Relaxed point defects in In2GeTe (I-42d)

Each is one defect in a periodic cell, named by the atoms that it adds and removes. Nearby atoms may have rearranged, and its site needn't be the most stable one. Unless it was free, the lattice is the bulk crystal's, which may come from another functional.

One Te vacancy (Ge12In24Te11, charge -2), relaxed in r2SCAN+rVV10:
47
Lattice="3.1791 -9.5372 -6.3735 3.1791 9.5372 -6.3735 9.5372 -3.1791 6.3735" pbc="T T T"
Ge 6.408 -3.142 -9.626
Ge 6.3 3.14 -9.559
In 4.8 -4.37 -7.966
In 7.389 -1.247 -7.974
In 5.259 1.251 -7.948
Ge 9.198 -2.851 -6.504
Ge 3.423 2.903 -6.51
Te 6.383 6.286 -6.386
Te 6.429 -6.247 -6.348
Ge 3.517 -2.827 -6.246
Ge 9.25 2.754 -6.209
In 14.518 -4.836 -4.876
In 10.848 -1.532 -4.883
In 4.537 -7.862 -4.826
In 5.159 -1.028 -4.835
In 7.603 0.946 -4.827
In 4.469 4.67 -4.819
In 8.293 -4.58 -4.702
Te 12.676 -3.186 -3.288
Te 6.368 -9.499 -3.236
Ge 3.243 -0.052 -3.239
Ge 9.502 -0.039 -3.209
Te 6.342 3.163 -3.187
Te 12.711 3.156 -3.204
Ge 9.484 6.362 -3.166
Ge 9.556 -6.282 -3.11
Te 6.324 -3.201 -3.06
In 11.191 -11.418 -1.628
In 4.793 -5.227 -1.554
In 1.645 -1.352 -1.613
In 11.238 1.158 -1.649
In 4.706 1.353 -1.576
In 7.711 5.225 -1.605
In 7.893 -7.647 -1.55
In 11.225 -5.019 -1.502
In 8.031 -1.412 -1.513
Te 9.466 3.182 -0.139
Te 9.687 -9.451 -0.027
Ge 0.062 -0.011 -0.009
Ge 6.376 0.025 -0.037
Te 9.432 -3.329 0.164
In 11.631 -7.756 1.597
In 5.054 -1.58 1.552
In 11.442 -1.605 1.588
In 7.633 1.645 1.596
In 7.391 -5.012 1.672
Te 9.568 0.059 3.172

One Te vacancy (Ge12In24Te11, charge -1, atomic moments summing to 0.5 μB), relaxed in r2SCAN+rVV10:
47
Lattice="3.1791 -9.5372 -6.3735 3.1791 9.5372 -6.3735 9.5372 -3.1791 6.3735" pbc="T T T"
Ge 6.333 -3.17 -9.602
Ge 6.358 3.168 -9.565
In 7.831 -1.758 -7.972
In 4.764 -4.416 -7.92
In 4.894 1.718 -7.902
Te 6.381 6.281 -6.39
Te 6.416 -6.289 -6.338
Ge 9.459 -3.066 -6.339
Ge 3.491 -2.832 -6.247
Ge 9.279 2.813 -6.243
In 5.171 -0.951 -5.032
In 14.59 -4.759 -4.856
In 7.61 1.024 -4.944
In 4.517 -7.913 -4.818
In 10.917 -1.503 -4.799
In 4.474 4.723 -4.793
In 8.246 -4.674 -4.646
Ge 3.28 -0.076 -3.309
Ge 9.446 0.007 -3.261
Te 6.365 -9.532 -3.209
Te 12.718 -3.159 -3.232
Te 6.301 -3.146 -3.154
Te 12.694 3.149 -3.204
Te 6.324 3.155 -3.217
Ge 9.493 6.355 -3.189
Ge 9.551 -6.335 -3.084
In 1.684 -1.38 -1.67
In 11.164 -11.431 -1.62
In 4.839 -5.161 -1.579
In 8.01 -1.4 -1.564
In 4.701 1.33 -1.606
In 11.076 1.276 -1.642
In 7.828 5.11 -1.613
In 7.909 -7.683 -1.52
In 11.217 -5.037 -1.514
Ge 0.102 -0.017 -0.072
Ge 6.37 0.015 -0.06
Te 9.698 -9.471 0.01
Ge 12.695 -0.087 -0.021
Te 9.485 3.208 -0.04
Te 9.424 -3.316 0.105
In 5.056 -1.583 1.546
In 11.611 -7.751 1.614
In 7.434 -4.98 1.642
In 11.354 -1.629 1.637
In 7.607 1.616 1.6
Te 9.533 0.052 3.205

One Te vacancy (Ge12In24Te11, charge -3, atomic moments summing to 0.5 μB), relaxed in r2SCAN+rVV10:
47
Lattice="3.1791 -9.5372 -6.3735 3.1791 9.5372 -6.3735 9.5372 -3.1791 6.3735" pbc="T T T"
Ge 6.389 -3.14 -9.583
Te 9.486 -0.006 -9.544
Ge 6.306 3.147 -9.546
In 4.752 -4.399 -7.969
In 7.229 -1.291 -7.79
In 5.349 1.313 -7.826
Ge 9.198 -2.848 -6.483
Ge 3.424 2.925 -6.498
Te 6.417 -6.282 -6.367
Te 6.389 6.291 -6.37
Ge 3.448 -2.901 -6.226
Ge 9.325 2.83 -6.223
In 5.252 -1.136 -4.991
In 7.547 1.075 -4.978
In 4.538 -7.877 -4.8
In 14.527 -4.819 -4.844
In 10.801 -1.534 -4.815
In 4.448 4.694 -4.794
In 8.289 -4.607 -4.726
Ge 3.332 -0.131 -3.312
Ge 9.43 0.077 -3.262
Te 12.707 -3.139 -3.244
Te 6.345 3.202 -3.168
Te 12.716 3.163 -3.178
Ge 9.491 6.35 -3.167
Ge 9.563 -6.299 -3.136
Te 6.348 -3.21 -3.065
In 11.224 1.132 -1.657
In 11.174 -11.431 -1.613
In 7.892 -7.651 -1.586
In 4.823 -5.206 -1.568
In 1.688 -1.329 -1.63
In 4.72 1.325 -1.613
In 7.712 5.236 -1.586
In 11.246 -5.041 -1.539
In 8.031 -1.362 -1.547
Te 9.479 3.194 -0.118
Te 9.628 -9.489 -0.023
Ge 0.074 -0.016 -0.01
Ge 6.364 0.015 -0.025
Te 9.481 -3.286 0.116
In 11.556 -7.819 1.582
In 7.472 -4.952 1.632
In 5.034 -1.564 1.592
In 11.485 -1.64 1.589
In 7.649 1.636 1.582
Te 9.566 0.011 3.154

One Ge vacancy (Ge11In24Te12, charge -4), relaxed in r2SCAN+rVV10:
47
Lattice="3.1791 -9.5372 -6.3735 3.1791 9.5372 -6.3735 9.5372 -3.1791 6.3735" pbc="T T T"
Ge 6.27 -2.956 -9.748
In 4.797 -4.39 -8.095
In 7.966 -1.902 -8.049
In 4.778 1.916 -8.046
Te 6.316 -6.313 -6.425
Ge 9.55 -3.18 -6.394
Te 12.728 -0.082 -6.398
Te 6.333 -0.021 -6.383
Ge 3.215 3.209 -6.382
In 4.218 -8.368 -5.304
In 14.885 -4.311 -5.208
In 8.205 -4.793 -4.826
In 10.838 -1.58 -4.764
In 8.202 1.589 -4.792
In 4.5 4.88 -4.793
In 4.374 -1.546 -4.744
Ge 3.307 -6.583 -3.383
Te 6.359 -9.501 -3.203
Ge 9.528 -6.368 -3.191
Te 6.321 -3.18 -3.199
Te 12.671 -3.174 -3.175
Ge 9.493 -0.007 -3.167
Te 6.336 3.195 -3.17
Ge 2.972 -0.097 -3.051
In 4.705 -5.153 -1.658
In 7.964 -7.741 -1.57
In 11.11 -5.027 -1.581
In 7.887 -1.301 -1.553
In 4.683 1.294 -1.619
In 11.128 1.335 -1.612
In 8.035 5.063 -1.603
In 11.607 -11.713 -1.14
In 1.244 -1.095 -1.127
Ge 6.368 -6.356 -0.015
Ge 12.702 -6.394 -0.004
Te 3.287 -3.179 0.003
Te 9.509 -3.16 0.037
Ge 6.288 0.018 0.041
Te 9.6 3.212 0.028
In 11.392 -8.046 1.617
In 7.717 1.615 1.554
In 7.613 -4.787 1.672
In 5.118 -1.632 1.747
In 11.446 -1.543 1.652
Te 9.565 -6.373 3.168
Te 9.513 0.036 3.177
Ge 6.597 -3.084 3.377

One Ge vacancy (Ge11In24Te12, charge +2), relaxed in r2SCAN+rVV10:
47
Lattice="3.1791 -9.5372 -6.3735 3.1791 9.5372 -6.3735 9.5372 -3.1791 6.3735" pbc="T T T"
Ge 6.498 -3.233 -9.66
Ge 6.184 3.217 -9.451
In 4.773 -4.326 -8.008
In 7.9 -1.856 -7.945
In 4.685 1.677 -7.929
Te 6.369 -6.276 -6.435
Ge 9.532 -3.157 -6.392
Ge 3.186 -3.069 -6.389
Ge 9.515 3.146 -6.367
Te 6.27 -0.084 -6.271
Te 12.732 0.012 -6.336
In 15.013 -4.856 -5.191
In 8.187 -4.681 -4.755
In 10.951 -1.717 -4.755
In 8.262 1.464 -4.814
In 4.63 4.629 -4.807
In 4.269 -1.569 -4.549
In 4.861 -7.533 -4.399
Te 12.95 -3.322 -3.416
Ge 9.444 6.157 -3.297
Te 6.418 -9.57 -3.194
Ge 9.535 -6.29 -3.22
Ge 9.587 -0.12 -3.231
Te 6.389 3.028 -3.181
Te 6.291 -3.154 -3.141
Te 12.739 3.145 -3.136
Ge 2.856 -0.018 -2.904
In 10.741 -11.085 -2.012
In 11.176 -4.984 -1.681
In 7.985 -7.629 -1.603
In 4.744 -5.021 -1.553
In 7.983 -1.337 -1.589
In 4.719 1.225 -1.559
In 11.131 1.234 -1.649
In 7.867 4.959 -1.576
In 1.1 -1.216 -1.195
Te 9.634 3.193 -0.097
Te 9.585 -3.175 -0.001
Te 3.125 -3.131 -0.02
Ge 6.435 0.041 -0.017
Ge 12.71 -0.044 -0.007
In 11.46 -7.887 1.546
In 7.792 -4.856 1.536
In 5.103 -1.612 1.488
In 7.695 1.722 1.533
In 11.411 -1.586 1.657
Te 9.536 0.12 3.18

One Ge vacancy (Ge11In24Te12, charge -2), relaxed in r2SCAN+rVV10:
47
Lattice="3.1791 -9.5372 -6.3735 3.1791 9.5372 -6.3735 9.5372 -3.1791 6.3735" pbc="T T T"
Ge 6.206 -2.901 -9.777
Te 9.606 -0.094 -9.505
In 4.775 -4.411 -8.1
In 7.892 -1.952 -8.003
In 4.766 1.905 -7.995
Te 6.314 -6.329 -6.388
Ge 3.177 -3.231 -6.36
Ge 9.509 -3.187 -6.356
Te 12.834 -0.211 -6.424
Te 6.3 -0.033 -6.361
Ge 9.546 3.113 -6.411
In 4.446 -8.491 -5.047
In 14.631 -4.139 -5.03
In 4.454 4.984 -4.865
In 8.217 -4.819 -4.775
In 10.811 -1.531 -4.792
In 8.14 1.606 -4.792
In 4.436 -1.63 -4.723
Ge 3.272 -6.615 -3.372
Te 6.37 -3.188 -3.151
Ge 3.214 0.078 -3.162
Ge 9.495 0.059 -3.19
Te 6.286 3.275 -3.244
Ge 9.534 6.242 -3.185
Ge 9.547 -6.389 -3.146
Te 12.564 -3.117 -3.092
In 4.737 -5.164 -1.7
In 11.139 1.406 -1.654
In 8.016 -7.808 -1.556
In 4.81 1.396 -1.571
In 7.925 4.994 -1.555
In 11.079 -5.041 -1.507
In 7.963 -1.287 -1.542
In 1.435 -0.586 -1.321
Te 3.141 -3.05 -0.16
Ge 12.73 0.103 -0.039
Te 9.591 3.222 0.048
Te 9.524 -3.154 0.096
Ge 6.378 0.041 0.051
In 11.408 -8.064 1.594
In 7.683 -4.911 1.641
In 5.077 -1.654 1.59
In 11.464 -1.474 1.616
In 7.765 1.574 1.664
Te 9.672 -6.284 3.25
Te 9.519 -0.106 3.312
In 8.203 -2.568 4.943

One Ge vacancy (Ge11In24Te12, charge -3, atomic moments summing to 0.6 μB), relaxed in r2SCAN+rVV10:
47
Lattice="3.1791 -9.5372 -6.3735 3.1791 9.5372 -6.3735 9.5372 -3.1791 6.3735" pbc="T T T"
Ge 6.259 -2.944 -9.751
In 4.792 -4.396 -8.091
In 7.953 -1.924 -8.029
In 4.777 1.91 -8.025
Te 6.309 -6.317 -6.402
Ge 9.545 -3.186 -6.377
Te 12.785 -0.127 -6.402
Te 6.328 -0.028 -6.381
Ge 3.202 3.227 -6.393
In 4.308 -8.44 -5.205
In 14.775 -4.247 -5.12
In 8.207 -4.796 -4.806
In 10.848 -1.57 -4.775
In 8.182 1.585 -4.792
In 4.475 4.902 -4.817
In 4.41 -1.578 -4.744
Ge 3.285 -6.59 -3.383
Te 6.379 -9.54 -3.174
Ge 9.53 -6.373 -3.175
Te 6.335 -3.184 -3.179
Ge 9.508 0.01 -3.182
Te 6.322 3.223 -3.203
Te 12.644 -3.162 -3.138
Ge 3.086 -0.011 -3.109
In 4.712 -5.159 -1.676
In 7.984 -7.756 -1.559
In 11.091 -5.033 -1.554
In 7.914 -1.291 -1.558
In 4.73 1.35 -1.593
In 11.131 1.357 -1.623
In 7.994 5.024 -1.583
In 1.34 -0.902 -1.26
Te 3.204 -3.128 -0.068
Ge 6.363 -6.377 -0.013
Ge 12.707 -6.39 0.001
Ge 6.321 0.028 0.038
Te 9.594 3.204 0.04
Te 9.507 -3.157 0.056
In 11.403 -8.034 1.611
In 11.436 -1.518 1.633
In 7.728 1.593 1.605
In 7.629 -4.821 1.666
In 5.089 -1.634 1.676
Te 9.602 -6.327 3.213
Te 9.512 -0.021 3.245
Ge 6.489 -3.15 3.309
In 8.337 -2.341 5.117

One Ge vacancy (Ge11In24Te12, charge +1, atomic moments summing to 0.5 μB), relaxed in r2SCAN+rVV10:
47
Lattice="3.1791 -9.5372 -6.3735 3.1791 9.5372 -6.3735 9.5372 -3.1791 6.3735" pbc="T T T"
Ge 6.47 -3.216 -9.614
Te 9.563 -0.085 -9.583
Ge 6.15 3.199 -9.479
In 4.74 -4.398 -8.023
In 7.923 -1.906 -7.899
In 4.673 1.718 -7.899
Te 6.316 -6.344 -6.405
Ge 9.521 3.097 -6.428
Ge 9.552 -3.196 -6.335
Te 6.268 -0.081 -6.274
In 15.033 -4.624 -5.008
In 10.949 -1.646 -4.756
In 8.232 1.504 -4.807
In 4.633 4.744 -4.846
In 8.17 -4.741 -4.742
In 4.295 -1.619 -4.605
In 4.694 -7.725 -4.478
Te 12.851 -3.288 -3.301
Ge 9.442 6.233 -3.273
Ge 9.537 -6.337 -3.208
Ge 9.595 -0.045 -3.213
Te 6.39 3.116 -3.195
Te 6.309 -3.167 -3.142
Ge 2.97 0.012 -2.99
In 8.004 -7.739 -1.625
In 4.717 -5.037 -1.582
In 11.119 -5.001 -1.623
In 8.004 -1.321 -1.59
In 4.765 1.28 -1.587
In 11.134 1.334 -1.624
In 7.929 4.978 -1.552
In 0.943 -0.848 -1.415
Te 9.64 -9.705 -0.084
Te 3.073 -3.045 -0.118
Ge 12.688 -6.32 -0.012
Te 9.556 -3.174 0.038
Ge 12.714 0.028 -0.006
Ge 6.441 0.053 -0.023
Te 9.698 3.269 0
In 11.354 -7.955 1.509
In 7.673 -4.866 1.546
In 5.09 -1.617 1.465
In 7.731 1.701 1.542
In 11.44 -1.538 1.636
Te 9.556 -6.309 3.227
Te 9.53 0.068 3.165
In 8.067 -2.041 4.542

One Ge vacancy (Ge11In24Te12, charge -1, atomic moments summing to 0.5 μB), relaxed in r2SCAN+rVV10:
47
Lattice="3.1791 -9.5372 -6.3735 3.1791 9.5372 -6.3735 9.5372 -3.1791 6.3735" pbc="T T T"
Ge 6.262 -2.921 -9.793
Te 9.614 -0.085 -9.508
In 4.738 -4.388 -8.138
In 7.886 -1.911 -7.994
In 4.754 1.89 -8.004
Te 6.312 -6.293 -6.44
Ge 9.498 -3.184 -6.374
Te 12.799 -0.158 -6.378
Te 6.28 -0.024 -6.362
Ge 9.566 3.122 -6.387
In 4.52 -8.418 -5.073
In 14.574 -4.273 -5.069
In 4.47 4.94 -4.893
In 8.208 -4.819 -4.795
In 10.789 -1.545 -4.788
In 8.14 1.596 -4.809
In 4.414 -1.625 -4.716
Ge 3.258 -6.613 -3.376
Te 6.293 3.272 -3.263
Ge 9.547 -6.377 -3.168
Te 6.367 -3.184 -3.179
Ge 3.176 0.08 -3.153
Ge 9.487 0.055 -3.196
Ge 9.583 6.253 -3.162
Te 12.588 -3.132 -3.139
In 4.794 -5.187 -1.728
In 11.135 1.395 -1.666
In 8.011 -7.772 -1.575
In 7.951 -1.293 -1.557
In 4.806 1.403 -1.591
In 7.919 5.009 -1.575
In 11.077 -5.029 -1.533
In 1.571 -0.701 -1.188
Te 3.207 -3.095 -0.117
Ge 12.709 -6.386 -0.005
Ge 6.369 0.039 0.027
Ge 12.708 0.078 -0.045
Te 9.552 3.187 0.022
Te 9.527 -3.153 0.071
In 11.423 -8.026 1.599
In 5.12 -1.636 1.616
In 11.423 -1.479 1.622
In 7.727 -4.897 1.654
In 7.741 1.547 1.67
Te 9.696 -6.266 3.31
Te 9.493 -0.131 3.349
In 8.054 -2.469 5.126

One In vacancy (Ge12In23Te12, charge -3), loosely relaxed in r2SCAN+rVV10:
47
Lattice="3.1791 -9.5372 -6.3735 3.1791 9.5372 -6.3735 9.5372 -3.1791 6.3735" pbc="T T T"
Ge 6.327 -3.13 -9.584
In 4.868 1.971 -8.11
In 8 -1.846 -8.028
In 4.814 -4.498 -7.938
Ge 9.518 -3.19 -6.377
Te 6.329 -0.027 -6.379
Te 12.661 -0.026 -6.41
Ge 3.245 3.183 -6.425
Te 6.244 -6.419 -6.319
Ge 3.48 -8.972 -5.906
In 8.152 -4.84 -4.873
In 14.708 -4.552 -4.815
In 4.442 -1.603 -4.76
In 10.839 -1.611 -4.77
In 8.215 1.575 -4.818
In 4.495 4.843 -4.816
Ge 3.423 -6.909 -3.644
Te 6.238 -9.507 -3.316
Ge 9.474 -6.383 -3.198
Te 6.328 -3.219 -3.195
Ge 9.516 -0.003 -3.181
Te 6.346 3.197 -3.191
Te 12.652 -3.195 -3.129
Ge 3.128 -0.027 -3.121
In 4.575 -5.255 -1.811
In 7.837 -7.775 -1.664
In 11.081 -5.11 -1.573
In 7.893 -1.311 -1.592
In 11.143 1.334 -1.607
In 4.705 1.383 -1.556
In 7.97 5.05 -1.582
In 11.255 -11.532 -1.421
In 1.46 -1.129 -1.34
Ge 6.285 -6.342 -0.092
Ge 12.676 -6.422 0.034
Te 3.243 -3.18 -0.036
Te 9.526 -3.172 0.008
Ge 6.318 0.02 0.014
Te 9.6 3.223 0.031
In 7.634 -4.823 1.579
In 11.46 -1.572 1.597
In 7.69 1.604 1.591
In 11.477 -8.136 1.674
In 5.034 -1.56 1.703
Te 9.572 -6.332 3.204
Ge 6.44 -3.176 3.235
Te 9.543 0.001 3.178

One In vacancy (Ge12In23Te12, charge -2, atomic moments summing to 0.6 μB), loosely relaxed in r2SCAN+rVV10:
47
Lattice="3.1791 -9.5372 -6.3735 3.1791 9.5372 -6.3735 9.5372 -3.1791 6.3735" pbc="T T T"
Ge 6.323 -3.133 -9.593
In 4.805 1.865 -8.071
In 4.836 -4.533 -7.955
In 8.002 -1.864 -8.037
Ge 9.523 -3.196 -6.385
Te 6.316 -0.048 -6.376
Te 12.644 -0.043 -6.415
Ge 3.233 3.21 -6.425
Te 6.218 -6.447 -6.298
Ge 3.542 -8.935 -5.803
In 8.151 -4.847 -4.89
In 14.704 -4.531 -4.793
In 10.805 -1.603 -4.765
In 8.174 1.58 -4.814
In 4.509 4.851 -4.822
In 4.426 -1.621 -4.738
Ge 3.243 -6.843 -3.623
Te 6.205 -9.505 -3.336
Ge 9.469 -6.386 -3.21
Te 6.33 -3.227 -3.198
Ge 9.491 0.01 -3.185
Te 6.345 3.218 -3.19
Te 12.617 -3.21 -3.139
Ge 3.154 0.02 -3.126
In 4.672 -5.314 -1.864
In 7.845 -7.793 -1.69
In 11.057 -5.117 -1.577
In 7.897 -1.319 -1.579
In 11.131 1.339 -1.627
In 7.989 5.057 -1.582
In 4.728 1.401 -1.541
In 11.296 -11.541 -1.383
In 1.558 -1.09 -1.312
Ge 6.315 -6.383 -0.075
Te 3.26 -3.22 -0.068
Ge 12.709 -6.404 -0.008
Te 9.531 -3.175 0.011
Ge 6.333 0.022 0.019
Te 9.62 3.233 0.036
In 11.409 -8.068 1.565
In 7.641 -4.815 1.577
In 11.451 -1.556 1.588
In 7.707 1.604 1.598
In 5.04 -1.559 1.696
Te 9.598 -6.31 3.234
Ge 6.468 -3.167 3.247
Te 9.543 -0.006 3.193

One interstitial Te atom (Ge12In24Te13, charge -2), loosely relaxed in r2SCAN+rVV10:
49
Lattice="3.1791 -9.5372 -6.3735 3.1791 9.5372 -6.3735 9.5372 -3.1791 6.3735" pbc="T T T"
Ge 6.407 -3.265 -9.528
In 4.826 1.891 -8.054
In 7.999 -1.888 -7.981
In 5.121 -4.451 -7.595
Ge 9.574 -3.226 -6.39
Te 6.401 0.036 -6.399
Ge 3.21 9.358 -6.302
Ge 3.523 -3.028 -6.151
Te 12.653 -0.056 -6.229
Te 6.499 -6.345 -6.066
In 4.513 -8.051 -4.779
In 8.286 1.601 -4.831
In 4.495 4.723 -4.831
In 14.543 -4.888 -4.712
In 10.771 -1.604 -4.739
In 4.551 -1.274 -4.556
In 8.357 -4.634 -4.543
Ge 9.721 -6.473 -3.289
Ge 3.244 -6.368 -3.273
Ge 2.809 0.181 -3.306
Te 12.746 -3.196 -3.21
Ge 9.496 0.004 -3.163
Te 6.38 3.22 -3.232
Te 6.427 -9.547 -3.148
Te 6.381 -3.051 -3.125
Te 12.401 -8.976 -2.103
In 4.323 1.652 -1.867
In 11.514 -5.466 -1.704
In 4.854 -5.074 -1.68
In 11.166 1.32 -1.662
In 8.06 5.169 -1.711
In 8.084 -7.668 -1.598
In 1.589 -1.407 -1.606
In 11.23 -11.419 -1.444
In 7.999 -1.195 -1.41
Ge 5.841 0.055 -0.591
Te 9.658 -3.661 -0.462
Ge 12.749 -0.03 -0.086
Te 9.531 3.213 -0.119
Ge 6.442 -6.339 -0.038
Te 3.215 -3.248 -0.037
In 7.202 1.714 0.944
In 11.222 -1.796 1.087
Te 8.694 -0.691 1.341
In 11.537 -7.962 1.434
In 5.136 -1.45 1.447
In 7.79 -4.7 1.493
Te 9.587 -6.386 3.095
Ge 6.518 -3.012 3.074

One interstitial Te atom (Ge12In24Te13, charge -1, atomic moments summing to 0.5 μB), loosely relaxed in r2SCAN+rVV10:
49
Lattice="3.1791 -9.5372 -6.3735 3.1791 9.5372 -6.3735 9.5372 -3.1791 6.3735" pbc="T T T"
Ge 6.433 -3.223 -9.553
In 7.999 -1.872 -7.963
In 4.866 1.883 -8.039
In 5.149 -4.503 -7.698
Ge 3.269 3.193 -6.473
Ge 9.565 -3.222 -6.382
Te 6.387 0.012 -6.384
Ge 3.425 -3.171 -6.272
Ge 3.229 9.403 -6.293
Te 6.536 -6.434 -6.208
Te 12.63 -0.05 -6.209
In 4.545 -8.007 -4.791
In 8.273 1.599 -4.814
In 4.537 4.761 -4.83
In 14.56 -4.846 -4.714
In 10.759 -1.62 -4.714
In 4.476 -1.414 -4.679
In 8.281 -4.663 -4.617
Ge 2.82 0.099 -3.365
Ge 3.268 -6.357 -3.254
Ge 9.656 -6.429 -3.29
Te 12.754 -3.178 -3.197
Te 6.342 -3.065 -3.172
Te 6.391 3.216 -3.233
Te 6.414 -9.531 -3.141
Ge 9.493 0.004 -3.148
Te 12.35 -8.966 -2.167
In 4.451 1.458 -1.962
In 11.432 -5.355 -1.732
In 4.861 -5.06 -1.653
In 11.171 1.308 -1.657
In 8.038 5.162 -1.693
In 8.07 -7.671 -1.594
In 1.578 -1.381 -1.604
In 7.979 -1.252 -1.45
In 11.176 -11.425 -1.396
Te 9.612 -3.552 -0.41
Ge 5.957 0.061 -0.442
Te 9.568 3.235 -0.119
Ge 6.439 -6.349 -0.023
Te 3.236 -3.205 -0.045
In 7.297 1.786 0.99
In 11.295 -1.721 1.105
In 11.47 -7.964 1.528
In 7.759 -4.705 1.524
In 5.104 -1.471 1.506
Te 8.773 -0.631 1.497
Te 9.567 -6.369 3.116
Ge 6.501 -3.025 3.11

One interstitial Ge atom (Ge13In24Te12, charge -2), loosely relaxed in r2SCAN+rVV10:
49
Lattice="3.1791 -9.5372 -6.3735 3.1791 9.5372 -6.3735 9.5372 -3.1791 6.3735" pbc="T T T"
Ge 6.345 -3.323 -9.532
Ge 6.227 3.289 -9.535
In 8.116 -2.139 -8.074
In 4.729 -4.564 -7.908
In 4.527 2.12 -7.886
Te 7.138 0.371 -7.822
Te 6.262 -6.449 -6.284
Ge 15.831 -3.209 -6.252
Ge 9.419 3.033 -6.312
Te 6.343 6.282 -6.332
Ge 9.552 -3.16 -6.213
Ge 5.543 0.778 -5.724
In 4.596 -1.516 -4.932
In 8.181 -4.851 -4.773
In 7.851 1.536 -4.763
In 4.42 4.665 -4.798
In 10.863 -1.48 -4.734
In 14.571 -4.765 -4.591
In 4.364 -8.074 -4.513
Te 6.602 -9.711 -3.393
Ge 9.472 0.121 -3.265
Te 6.336 -3.193 -3.216
Ge 3.145 -0.172 -3.156
Ge 9.582 6.289 -3.196
Ge 9.472 -6.428 -3.145
Te 12.67 -3.101 -3.125
Te 12.663 3.186 -3.112
Te 6.259 3.348 -2.968
In 8.016 -1.337 -1.691
In 11.126 -11.453 -1.56
In 7.844 -7.764 -1.583
In 4.773 -5.089 -1.588
In 11.091 -5.04 -1.642
In 4.677 1.296 -1.603
In 1.543 -1.32 -1.462
In 10.839 1.498 -1.534
In 7.923 5.191 -1.504
Ge 6.404 -0.022 -0.138
Te 9.557 -9.534 0.003
Ge 12.698 -6.299 -0.032
Te 9.49 -3.225 0.001
Ge 12.375 0.132 0.009
Te 9.406 3.31 0.135
In 5.232 -1.701 1.443
In 11.381 -7.823 1.589
In 7.634 -4.886 1.565
In 11.409 -1.676 1.65
In 7.586 1.531 1.599
Te 9.492 -0.047 3.205

One interstitial Ge atom (Ge13In24Te12, charge -4), loosely relaxed in r2SCAN+rVV10:
49
Lattice="3.1791 -9.5372 -6.3735 3.1791 9.5372 -6.3735 9.5372 -3.1791 6.3735" pbc="T T T"
Ge 6.408 -3.332 -9.823
In 7.907 -1.901 -8.184
In 4.866 -4.431 -8.015
In 4.597 2.046 -8.042
Te 6.374 -0.023 -6.555
Te 6.372 -6.411 -6.439
Ge 9.36 -3.159 -6.44
Ge 3.288 -3.138 -6.367
Te 12.604 -0.054 -6.372
Ge 9.387 3.109 -6.437
Ge 3.229 2.085 -5.703
In 4.474 4.412 -4.986
In 14.521 -4.884 -4.945
In 4.435 -7.946 -4.828
In 10.715 -1.606 -4.842
In 4.553 -1.51 -4.797
In 8.249 1.437 -4.795
In 7.978 -4.58 -4.732
Ge 3.339 0.412 -3.553
Te 6.384 -9.497 -3.269
Te 12.722 -3.19 -3.347
Ge 3.16 -6.301 -3.248
Ge 9.365 -6.179 -3.232
Te 6.526 3.197 -3.175
Ge 9.483 6.342 -3.223
Te 6.364 -2.922 -3.073
Ge 9.674 0.004 -3.122
Te 11.935 -8.759 -2.519
In 1.704 -1.035 -1.852
In 11.246 -5.164 -1.732
In 4.793 -4.942 -1.711
In 4.92 1.317 -1.689
In 11.722 0.809 -1.599
In 7.96 -7.644 -1.547
In 7.928 5.145 -1.507
In 8.828 -0.789 -0.769
Te 9.412 -3.581 -0.125
Te 3.121 -3.181 -0.099
Ge 6.399 -0.096 -0.064
Te 9.415 3.197 -0.125
Ge 10.686 0.361 0.951
In 11.334 -7.916 1.492
In 5.011 -1.647 1.5
In 7.377 1.774 1.484
In 7.524 -4.923 1.599
In 10.226 -2.026 2.284
Te 9.586 -6.286 3.221
In 8.245 -1.991 4.411
Ge 9.567 -3.218 6.31

One interstitial Ge atom (Ge13In24Te12, charge -1, atomic moments summing to 0.5 μB), loosely relaxed in r2SCAN+rVV10:
49
Lattice="3.1791 -9.5372 -6.3735 3.1791 9.5372 -6.3735 9.5372 -3.1791 6.3735" pbc="T T T"
Ge 6.26 -3.326 -9.654
In 7.987 -2.131 -8.161
In 4.61 1.892 -8.21
In 4.703 -4.55 -7.969
Te 7.066 0.444 -7.635
Te 6.309 -6.384 -6.357
Ge 15.825 -3.15 -6.276
Ge 9.49 -3.087 -6.283
Ge 3.218 3.007 -6.294
Ge 9.432 3.103 -6.294
Te 6.34 6.295 -6.324
Ge 5.554 0.873 -5.49
In 4.566 -1.493 -4.896
In 8.191 -4.776 -4.773
In 10.741 -1.376 -4.806
In 4.529 4.653 -4.76
In 4.477 -7.957 -4.694
In 14.523 -4.752 -4.706
In 7.947 1.711 -4.591
Te 6.489 -9.668 -3.354
Ge 3.105 -6.227 -3.276
Te 12.533 -3.164 -3.282
Ge 9.431 -6.414 -3.171
Te 6.303 -3.193 -3.208
Ge 9.555 6.282 -3.163
Ge 3.094 -0.232 -3.101
Ge 9.471 0.129 -3.138
Te 12.661 3.122 -3.118
Te 6.262 3.376 -2.828
In 11.109 -11.423 -1.585
In 7.817 -7.737 -1.579
In 4.734 -5.09 -1.577
In 11.047 -5.067 -1.639
In 7.958 -1.362 -1.644
In 4.658 1.233 -1.586
In 1.469 -1.369 -1.448
In 11.1 1.257 -1.439
In 7.981 5.18 -1.404
Ge 12.733 -6.252 -0.073
Ge 6.367 -0.039 -0.075
Te 9.543 -9.495 -0.017
Te 9.496 -3.223 0.011
Te 9.494 3.186 0.07
In 11.394 -7.782 1.526
In 5.173 -1.685 1.527
In 7.655 -4.853 1.6
In 7.583 1.563 1.585
In 11.393 -1.739 1.7
Te 9.488 -0.042 3.164
